Relaxed structures: AgGa3AsPSe2

The P and As atoms of AgGa3AsPSe2 were arranged in different patterns on the sites that they share. All patterns used one cell of 24 atoms with 6 of these sites, and the atoms and the lattice relaxed.

AgGa3AsPSe2 (P2), Pmm2 order, relaxed in HSE06 (VASP):
{"group": "P2", "cell": {"a": 3.947, "b": 11.942, "c": 3.951, "beta": 90.07}, "sites": [["Ag", "1a", 0, 0.0021, 0], ["As", "1c", 0.5, 0.6141, 0], ["Ga", "1a", 0, 0.4938, 0], ["Ga", "1d", 0.5, 0.2705, 0.5], ["Ga", "1d", 0.5, 0.7335, 0.5], ["P", "1b", 0, 0.3818, 0.5], ["Se", "1b", 0, 0.8536, 0.5], ["Se", "1c", 0.5, 0.1507, 0]]}

AgGa3AsPSe2 (P2), Pmm2 order, relaxed in PBEsol (VASP):
{"group": "P2", "cell": {"a": 3.934, "b": 11.78, "c": 3.938, "beta": 90.03}, "sites": [["Ag", "1a", 0, 0.9977, 0], ["As", "1c", 0.5, 0.3848, 0], ["Ga", "1a", 0, 0.5067, 0], ["Ga", "1d", 0.5, 0.2639, 0.5], ["Ga", "1d", 0.5, 0.7319, 0.5], ["P", "1b", 0, 0.6197, 0.5], ["Se", "1b", 0, 0.1412, 0.5], ["Se", "1c", 0.5, 0.8541, 0]]}

AgGa3AsPSe2 (P2), Pmm2 order, relaxed in r2SCAN (VASP):
{"group": "P2", "cell": {"a": 3.939, "b": 11.92, "c": 3.941, "beta": 90.02}, "sites": [["Ag", "1a", 0, 0.0021, 0], ["As", "1c", 0.5, 0.6142, 0], ["Ga", "1a", 0, 0.4937, 0], ["Ga", "1d", 0.5, 0.2703, 0.5], ["Ga", "1d", 0.5, 0.7338, 0.5], ["P", "1b", 0, 0.3816, 0.5], ["Se", "1b", 0, 0.8544, 0.5], ["Se", "1c", 0.5, 0.1498, 0]]}

AgGa3AsPSe2 (P2), P2 order, relaxed in PBEsol (VASP):
{"group": "P2", "cell": {"a": 5.57, "b": 11.775, "c": 8.797, "beta": 108.44}, "sites": [["Ag", "1a", 0, 0.9882, 0], ["Ag", "2e", 0.3223, 0.997, 0.6663], ["As", "1b", 0, 0.3749, 0.5], ["As", "2e", 0.1661, 0.6101, 0.8336], ["Ga", "1a", 0, 0.4864, 0], ["Ga", "1c", 0.5, 0.2635, 0], ["Ga", "1c", 0.5, 0.7317, 0], ["Ga", "2e", 0.1702, 0.2584, 0.3284], ["Ga", "2e", 0.175, 0.726, 0.3383], ["Ga", "2e", 0.3446, 0.4933, 0.6669], ["P", "1d", 0.5, 0.6095, 0.5], ["P", "2e", 0.3339, 0.3752, 0.1665], ["Se", "1b", 0, 0.8489, 0.5], ["Se", "1d", 0.5, 0.1363, 0.5], ["Se", "2e", 0.1663, 0.1383, 0.8391], ["Se", "2e", 0.3397, 0.8512, 0.1727]]}

AgGa3AsPSe2 (P2), P2 order, relaxed in r2SCAN (VASP):
{"group": "P2", "cell": {"a": 5.576, "b": 11.915, "c": 8.811, "beta": 108.43}, "sites": [["Ag", "1a", 0, 0.9902, 0], ["Ag", "2e", 0.3241, 0.9958, 0.6666], ["As", "1b", 0, 0.3763, 0.5], ["As", "2e", 0.1663, 0.6091, 0.8335], ["Ga", "1a", 0, 0.4869, 0], ["Ga", "1c", 0.5, 0.2655, 0], ["Ga", "1c", 0.5, 0.7293, 0], ["Ga", "2e", 0.17, 0.2606, 0.3289], ["Ga", "2e", 0.1744, 0.7239, 0.3382], ["Ga", "2e", 0.3445, 0.4934, 0.6671], ["P", "1d", 0.5, 0.6086, 0.5], ["P", "2e", 0.3335, 0.3763, 0.1665], ["Se", "1b", 0, 0.8449, 0.5], ["Se", "1d", 0.5, 0.1402, 0.5], ["Se", "2e", 0.1672, 0.1424, 0.8379], ["Se", "2e", 0.3373, 0.847, 0.1715]]}

AgGa3AsPSe2 (P1), relaxed in PBEsol (VASP):
24
Lattice="-3.9376 -0.0002 -3.9366 3.9364 0.0004 -7.8719 -0.0008 -11.7735 0.0001" pbc="T T T"
As 0.013 -7.185 -9.858
Ga 1.96 -3.094 -9.844
Se 0.009 -1.628 -9.845
Ag -0.012 -11.684 -7.898
Se 1.979 -10.022 -7.884
Ga 0.047 -5.766 -7.875
P 1.987 -4.417 -7.892
Ga 1.966 -3.049 -5.96
Ga 1.967 -8.606 -5.896
Ga -2.028 -8.547 -5.913
As -0.012 -7.19 -5.898
Se 0.002 -1.602 -5.925
Ga -1.964 -3.042 -5.849
Ag -3.903 -11.686 -3.917
Ag -0.013 -11.74 -3.923
Se -1.945 -9.992 -3.942
Se 1.94 -10.025 -3.918
Ga -0.05 -5.808 -3.89
P -1.979 -4.426 -3.927
As 1.956 -4.406 -3.93
Ga -1.917 -8.557 -1.966
P -0.01 -7.169 -1.958
Se -0.018 -1.629 -1.938
Ga 0.001 -5.77 -0.044

AgGa3AsPSe2 (P1), relaxed in r2SCAN (VASP):
24
Lattice="-3.9424 -0.0005 -3.9413 3.9422 0.0022 -7.8825 -0.0033 -11.9151 0.0017" pbc="T T T"
As 0.011 -7.253 -9.868
Ga 1.96 -3.157 -9.856
Se 0.008 -1.696 -9.859
Ag -0.008 -11.832 -7.902
Se 1.981 -10.091 -7.898
Ga 0.041 -5.838 -7.88
P 1.984 -4.482 -7.899
Ga 1.966 -3.11 -5.963
Ga 1.974 -8.685 -5.907
Ga -2.025 -8.625 -5.922
As -0.008 -7.266 -5.904
Ga -1.968 -3.104 -5.86
Se 0.001 -1.668 -5.922
Ag -0.016 -11.865 -3.921
Ag -3.911 -11.832 -3.923
Se -1.958 -10.06 -3.946
Se 1.95 -10.097 -3.924
Ga -0.05 -5.878 -3.897
P -1.983 -4.492 -3.933
As 1.957 -4.473 -3.934
Ga -1.923 -8.627 -1.97
P -0.008 -7.243 -1.961
Se -0.02 -1.699 -1.946
Ga -0.002 -5.839 -0.042
